Relaxed structures from a DFT study of CH2C(O)CHC(CH2)O adsorbed on Ru(0001) precovered with 3.9 CO per nm²

They can include metastable forms and reference structures, such as a clean host or a free molecule. Learned potentials proposed many of the starting structures, and made any amorphous part.

A slab (C9H5O6Ru64), relaxed in rev-vdW-DF2 with the first 32 atoms held:
84
Lattice="10.8425 0 0 -5.4212 9.3898 0 0 0 22.5" pbc="T T F"
Ru 0 1.565 6
Ru 2.711 1.565 6
Ru 5.421 1.565 6
Ru 8.132 1.565 6
Ru -1.355 3.912 6
Ru 1.355 3.912 6
Ru 4.066 3.912 6
Ru 6.777 3.912 6
Ru -2.711 6.26 6
Ru 0 6.26 6
Ru 2.711 6.26 6
Ru 5.421 6.26 6
Ru -4.066 8.607 6
Ru -1.355 8.607 6
Ru 1.355 8.607 6
Ru 4.066 8.607 6
Ru 1.355 0.783 8.138
Ru 4.066 0.783 8.138
Ru 6.777 0.783 8.138
Ru 9.487 0.783 8.138
Ru 0 3.13 8.138
Ru 2.711 3.13 8.138
Ru 5.421 3.13 8.138
Ru 8.132 3.13 8.138
Ru -1.355 5.477 8.138
Ru 1.355 5.477 8.138
Ru 4.066 5.477 8.138
Ru 6.777 5.477 8.138
Ru -2.711 7.825 8.138
Ru 0 7.825 8.138
Ru 2.711 7.825 8.138
Ru 5.421 7.825 8.138
Ru 2.707 1.563 10.246
Ru -1.343 3.915 10.248
Ru 8.133 1.55 10.273
Ru 0.004 1.552 10.266
Ru 5.436 1.556 10.255
Ru 1.361 3.903 10.274
Ru 4.071 3.894 10.259
Ru 6.778 3.907 10.259
Ru -2.718 6.263 10.272
Ru 0.018 6.265 10.271
Ru 2.713 6.254 10.266
Ru 5.43 6.254 10.257
Ru -4.045 8.605 10.261
Ru -1.35 8.604 10.254
Ru 1.348 8.603 10.257
Ru 4.068 8.607 10.268
Ru 0.044 3.116 12.343
Ru 2.721 3.146 12.306
Ru 5.412 3.117 12.3
Ru 8.12 3.118 12.317
Ru 4.046 5.447 12.333
Ru 1.369 5.451 12.314
Ru 1.37 0.802 12.359
Ru 4.067 0.812 12.439
Ru 6.756 0.794 12.355
Ru 9.484 0.809 12.355
Ru 6.758 5.438 12.362
Ru -1.349 5.495 12.35
Ru -2.673 7.822 12.371
Ru -0.028 7.816 12.37
Ru 5.395 7.798 12.424
Ru 2.725 7.789 12.451
C 1.432 8.457 13.839
C -4.16 8.562 13.786
C 4.082 7.25 13.943
C 4.064 1.031 14.319
O 9.449 1.072 14.381
C -1.272 2.39 14.434
O -1.562 5.364 14.382
C 0.05 2.962 14.522
C 8.312 3.144 14.466
C -2.638 4.601 14.454
C 6.902 5.229 14.538
H 0.799 2.247 14.882
H 7.478 2.595 14.917
H 6.098 4.591 14.926
H 0.122 3.964 14.951
H 6.906 6.23 14.979
O -3.957 8.687 14.956
O 1.244 8.676 14.991
O 4.099 7.01 15.1
O 4.068 1.175 15.467

A slab (C9H5O6Ru64), relaxed in rev-vdW-DF2 with the first 32 atoms held:
84
Lattice="10.8425 0 0 -5.4212 9.3898 0 0 0 22.5" pbc="T T F"
Ru 0 1.565 6
Ru 2.711 1.565 6
Ru 5.421 1.565 6
Ru 8.132 1.565 6
Ru -1.355 3.912 6
Ru 1.355 3.912 6
Ru 4.066 3.912 6
Ru 6.777 3.912 6
Ru -2.711 6.26 6
Ru 0 6.26 6
Ru 2.711 6.26 6
Ru 5.421 6.26 6
Ru -4.066 8.607 6
Ru -1.355 8.607 6
Ru 1.355 8.607 6
Ru 4.066 8.607 6
Ru 1.355 0.783 8.138
Ru 4.066 0.783 8.138
Ru 6.777 0.783 8.138
Ru 9.487 0.783 8.138
Ru 0 3.13 8.138
Ru 2.711 3.13 8.138
Ru 5.421 3.13 8.138
Ru 8.132 3.13 8.138
Ru -1.355 5.477 8.138
Ru 1.355 5.477 8.138
Ru 4.066 5.477 8.138
Ru 6.777 5.477 8.138
Ru -2.711 7.825 8.138
Ru 0 7.825 8.138
Ru 2.711 7.825 8.138
Ru 5.421 7.825 8.138
Ru -1.346 3.911 10.25
Ru 4.073 3.892 10.247
Ru -0.002 1.544 10.266
Ru 5.436 1.546 10.257
Ru 2.708 1.561 10.263
Ru 8.142 1.555 10.277
Ru 1.368 3.915 10.268
Ru 6.77 3.916 10.267
Ru 0.007 6.248 10.271
Ru 5.431 6.248 10.263
Ru -2.713 6.258 10.278
Ru 2.707 6.266 10.253
Ru -4.043 8.6 10.264
Ru -1.359 8.597 10.258
Ru 1.365 8.611 10.261
Ru 4.059 8.591 10.267
Ru 1.374 0.773 12.305
Ru 6.761 0.774 12.312
Ru 0.042 3.107 12.343
Ru 2.709 3.122 12.299
Ru 5.407 3.106 12.304
Ru 8.117 3.119 12.315
Ru -1.342 5.471 12.343
Ru 1.372 5.468 12.313
Ru -2.715 7.828 12.328
Ru 2.697 7.81 12.313
Ru 9.469 0.771 12.356
Ru 4.036 5.441 12.433
Ru 6.769 5.459 12.386
Ru 0.025 7.817 12.424
Ru 5.434 7.832 12.41
Ru 4.044 0.796 12.468
C 3.847 1.02 14.328
C 3.694 5.243 14.28
C 0.226 7.734 14.306
C 5.369 7.963 14.298
O 9.397 1.041 14.386
C -1.284 2.356 14.432
O -1.47 5.321 14.377
C 0.053 2.891 14.517
C 8.324 3.142 14.466
C -2.57 4.598 14.456
C 7.006 5.284 14.558
H 0.788 2.151 14.857
H 7.471 2.623 14.915
H 0.162 3.882 14.963
H 6.187 4.696 14.986
H 7.099 6.281 14.995
O 3.505 5.122 15.42
O 3.722 1.161 15.475
O 0.347 7.687 15.456
O 5.336 8.022 15.452

A slab (C9H5O6Ru64), relaxed in rev-vdW-DF2 with the first 32 atoms held:
84
Lattice="10.8425 0 0 -5.4212 9.3898 0 0 0 22.5" pbc="T T F"
Ru 0 1.565 6
Ru 2.711 1.565 6
Ru 5.421 1.565 6
Ru 8.132 1.565 6
Ru -1.355 3.912 6
Ru 1.355 3.912 6
Ru 4.066 3.912 6
Ru 6.777 3.912 6
Ru -2.711 6.26 6
Ru 0 6.26 6
Ru 2.711 6.26 6
Ru 5.421 6.26 6
Ru -4.066 8.607 6
Ru -1.355 8.607 6
Ru 1.355 8.607 6
Ru 4.066 8.607 6
Ru 1.355 0.783 8.138
Ru 4.066 0.783 8.138
Ru 6.777 0.783 8.138
Ru 9.487 0.783 8.138
Ru 0 3.13 8.138
Ru 2.711 3.13 8.138
Ru 5.421 3.13 8.138
Ru 8.132 3.13 8.138
Ru -1.355 5.477 8.138
Ru 1.355 5.477 8.138
Ru 4.066 5.477 8.138
Ru 6.777 5.477 8.138
Ru -2.711 7.825 8.138
Ru 0 7.825 8.138
Ru 2.711 7.825 8.138
Ru 5.421 7.825 8.138
Ru 2.713 1.561 10.248
Ru 1.358 8.617 10.246
Ru -0.001 1.552 10.273
Ru 5.445 1.552 10.256
Ru 8.135 1.553 10.274
Ru -1.343 3.917 10.253
Ru 1.361 3.909 10.282
Ru 4.073 3.901 10.263
Ru 6.777 3.911 10.26
Ru 2.708 6.248 10.255
Ru -2.715 6.262 10.269
Ru 0.013 6.257 10.261
Ru 5.43 6.256 10.252
Ru -4.053 8.598 10.306
Ru -1.359 8.608 10.251
Ru 4.07 8.604 10.262
Ru 6.763 0.781 12.319
Ru 0.04 3.119 12.344
Ru 5.407 3.128 12.299
Ru 8.113 3.12 12.31
Ru 2.719 3.161 12.31
Ru -1.356 5.481 12.344
Ru 1.39 5.464 12.32
Ru 4.059 5.452 12.305
Ru 1.368 0.802 12.373
Ru 4.073 0.826 12.449
Ru 9.474 0.789 12.358
Ru 6.742 5.449 12.372
Ru -2.7 7.832 12.385
Ru -0.003 7.827 12.408
Ru 2.735 7.802 12.42
Ru 5.421 7.812 12.366
C -4.12 8.581 13.772
C 4.011 1.227 14.295
C 3.094 7.654 14.277
C -0.036 7.8 14.305
O 9.407 1.065 14.386
C -1.306 2.383 14.43
O -1.583 5.347 14.375
C 0.022 2.946 14.519
C 8.282 3.139 14.46
C 8.177 4.595 14.452
C 6.881 5.231 14.55
H 0.764 2.226 14.883
H 7.443 2.591 14.902
H 6.077 4.594 14.94
H 0.099 3.946 14.952
H 6.898 6.23 14.997
O -4.058 8.635 14.966
O 3.977 1.462 15.431
O 3.297 7.562 15.412
O -0.052 7.786 15.459

A slab (C9H5O6Ru64), relaxed in rev-vdW-DF2 with the first 32 atoms held:
84
Lattice="10.8425 0 0 -5.4212 9.3898 0 0 0 22.5" pbc="T T F"
Ru 0 1.565 6
Ru 2.711 1.565 6
Ru 5.421 1.565 6
Ru 8.132 1.565 6
Ru -1.355 3.912 6
Ru 1.355 3.912 6
Ru 4.066 3.912 6
Ru 6.777 3.912 6
Ru -2.711 6.26 6
Ru 0 6.26 6
Ru 2.711 6.26 6
Ru 5.421 6.26 6
Ru -4.066 8.607 6
Ru -1.355 8.607 6
Ru 1.355 8.607 6
Ru 4.066 8.607 6
Ru 1.355 0.783 8.138
Ru 4.066 0.783 8.138
Ru 6.777 0.783 8.138
Ru 9.487 0.783 8.138
Ru 0 3.13 8.138
Ru 2.711 3.13 8.138
Ru 5.421 3.13 8.138
Ru 8.132 3.13 8.138
Ru -1.355 5.477 8.138
Ru 1.355 5.477 8.138
Ru 4.066 5.477 8.138
Ru 6.777 5.477 8.138
Ru -2.711 7.825 8.138
Ru 0 7.825 8.138
Ru 2.711 7.825 8.138
Ru 5.421 7.825 8.138
Ru -1.344 3.915 10.246
Ru 2.716 6.256 10.248
Ru 8.142 1.549 10.273
Ru -0.004 1.551 10.269
Ru 2.707 1.564 10.258
Ru 5.434 1.561 10.261
Ru 1.366 3.919 10.271
Ru 4.074 3.892 10.251
Ru 6.773 3.92 10.269
Ru -2.72 6.255 10.278
Ru 0.019 6.258 10.278
Ru 5.426 6.254 10.263
Ru -4.044 8.606 10.258
Ru -1.35 8.593 10.263
Ru 1.347 8.61 10.261
Ru 4.066 8.597 10.266
Ru 1.375 0.778 12.303
Ru 6.746 0.792 12.313
Ru 0.049 3.119 12.34
Ru 2.715 3.111 12.303
Ru 5.413 3.103 12.308
Ru 8.127 3.124 12.32
Ru -1.332 5.49 12.34
Ru 1.356 5.474 12.317
Ru -2.699 7.83 12.316
Ru -0.018 7.834 12.313
Ru 9.484 0.785 12.361
Ru 4.046 5.424 12.422
Ru 6.769 5.464 12.388
Ru 2.653 7.833 12.426
Ru 5.447 7.841 12.405
Ru 4.063 0.778 12.473
C 3.747 5.146 14.266
C 2.238 7.981 14.271
C 5.438 7.987 14.293
C 4.035 0.812 14.356
O 9.455 1.072 14.388
C -1.234 2.388 14.434
O -1.44 5.358 14.379
C 0.099 2.93 14.518
C 8.369 3.167 14.468
C -2.533 4.623 14.457
C 7.034 5.295 14.558
H 0.841 2.196 14.854
H 7.522 2.646 14.926
H 0.203 3.925 14.957
H 6.227 4.695 14.992
H 7.118 6.291 14.998
O 3.571 4.988 15.403
O 2.01 8.067 15.404
O 5.434 8.056 15.447
O 4.015 0.844 15.516

A slab (C9H5O6Ru64), relaxed in rev-vdW-DF2 with the first 32 atoms held:
84
Lattice="10.8425 0 0 -5.4212 9.3898 0 0 0 22.5" pbc="T T F"
Ru 0 1.565 6
Ru 2.711 1.565 6
Ru 5.421 1.565 6
Ru 8.132 1.565 6
Ru -1.355 3.912 6
Ru 1.355 3.912 6
Ru 4.066 3.912 6
Ru 6.777 3.912 6
Ru -2.711 6.26 6
Ru 0 6.26 6
Ru 2.711 6.26 6
Ru 5.421 6.26 6
Ru -4.066 8.607 6
Ru -1.355 8.607 6
Ru 1.355 8.607 6
Ru 4.066 8.607 6
Ru 1.355 0.783 8.138
Ru 4.066 0.783 8.138
Ru 6.777 0.783 8.138
Ru 9.487 0.783 8.138
Ru 0 3.13 8.138
Ru 2.711 3.13 8.138
Ru 5.421 3.13 8.138
Ru 8.132 3.13 8.138
Ru -1.355 5.477 8.138
Ru 1.355 5.477 8.138
Ru 4.066 5.477 8.138
Ru 6.777 5.477 8.138
Ru -2.711 7.825 8.138
Ru 0 7.825 8.138
Ru 2.711 7.825 8.138
Ru 5.421 7.825 8.138
Ru 2.714 1.56 10.235
Ru -1.342 3.916 10.248
Ru 2.715 6.243 10.25
Ru 1.347 8.612 10.249
Ru 0 1.551 10.268
Ru 5.437 1.563 10.258
Ru 8.136 1.553 10.268
Ru 1.367 3.913 10.271
Ru 4.071 3.905 10.283
Ru 6.77 3.916 10.265
Ru -2.715 6.259 10.276
Ru 0.012 6.266 10.271
Ru 5.431 6.256 10.257
Ru -4.058 8.601 10.292
Ru -1.35 8.592 10.258
Ru 4.075 8.609 10.261
Ru 6.764 0.784 12.309
Ru 0.05 3.117 12.342
Ru 8.116 3.126 12.315
Ru -1.336 5.496 12.341
Ru 1.355 5.489 12.31
Ru 0.003 7.824 12.309
Ru 1.375 0.804 12.366
Ru 4.095 0.764 12.432
Ru 9.472 0.791 12.361
Ru 2.695 3.11 12.366
Ru 5.421 3.109 12.372
Ru 4.067 5.499 12.372
Ru 6.774 5.467 12.381
Ru -2.686 7.822 12.381
Ru 2.701 7.804 12.427
Ru 5.403 7.805 12.374
C 4.003 3.946 13.762
C -4.139 8.619 13.758
C 4.267 0.671 14.318
C 2.732 7.718 14.321
O 9.396 1.079 14.387
C -1.286 2.395 14.431
O -1.472 5.371 14.374
C 0.053 2.928 14.519
C 8.322 3.187 14.463
C -2.575 4.65 14.46
C 6.999 5.33 14.567
H 0.781 2.192 14.877
H 7.47 2.673 14.921
H 0.157 3.925 14.952
O 4.024 3.904 14.961
H 6.181 4.741 14.989
H 7.072 6.338 14.984
O -4.078 8.653 14.953
O 4.374 0.627 15.468
O 2.755 7.664 15.475
